Relaxed crystal structures

Ti7WN8 (Fm-3m), relaxed in r2SCAN+rVV10:
{"group": "Fm-3m", "cell": {"a": 8.468}, "sites": [["Ti", "4a", 0, 0, 0], ["Ti", "24d", 0, 0.25, 0.25], ["W", "4b", 0.5, 0.5, 0.5], ["N", "8c", 0.25, 0.25, 0.25], ["N", "24e", 0.2469, 0, 0]]}

Hf7WN8 (Fm-3m), relaxed in r2SCAN+rVV10:
{"group": "Fm-3m", "cell": {"a": 8.98}, "sites": [["Hf", "4a", 0, 0, 0], ["Hf", "24d", 0, 0.25, 0.25], ["W", "4b", 0.5, 0.5, 0.5], ["N", "8c", 0.25, 0.25, 0.25], ["N", "24e", 0.2463, 0, 0]]}

Ti7MoN8 (Fm-3m), relaxed in r2SCAN+rVV10:
{"group": "Fm-3m", "cell": {"a": 8.468}, "sites": [["Ti", "4a", 0, 0, 0], ["Ti", "24d", 0, 0.25, 0.25], ["Mo", "4b", 0.5, 0.5, 0.5], ["N", "8c", 0.25, 0.25, 0.25], ["N", "24e", 0.2448, 0, 0]]}

Zr7WN8 (Fm-3m), relaxed in r2SCAN+rVV10:
{"group": "Fm-3m", "cell": {"a": 9.081}, "sites": [["Zr", "4a", 0, 0, 0], ["Zr", "24d", 0, 0.25, 0.25], ["W", "4b", 0.5, 0.5, 0.5], ["N", "8c", 0.25, 0.25, 0.25], ["N", "24e", 0.2498, 0, 0]]}

TiN (Fm-3m), relaxed in r2SCAN+rVV10:
{"group": "Fm-3m", "cell": {"a": 4.225}, "sites": [["Ti", "4a", 0, 0, 0], ["N", "4b", 0.5, 0.5, 0.5]]}

Zr7MoN8 (Fm-3m), relaxed in r2SCAN+rVV10:
{"group": "Fm-3m", "cell": {"a": 9.091}, "sites": [["Zr", "4a", 0, 0, 0], ["Zr", "24d", 0, 0.25, 0.25], ["Mo", "4b", 0.5, 0.5, 0.5], ["N", "8c", 0.25, 0.25, 0.25], ["N", "24e", 0.2465, 0, 0]]}
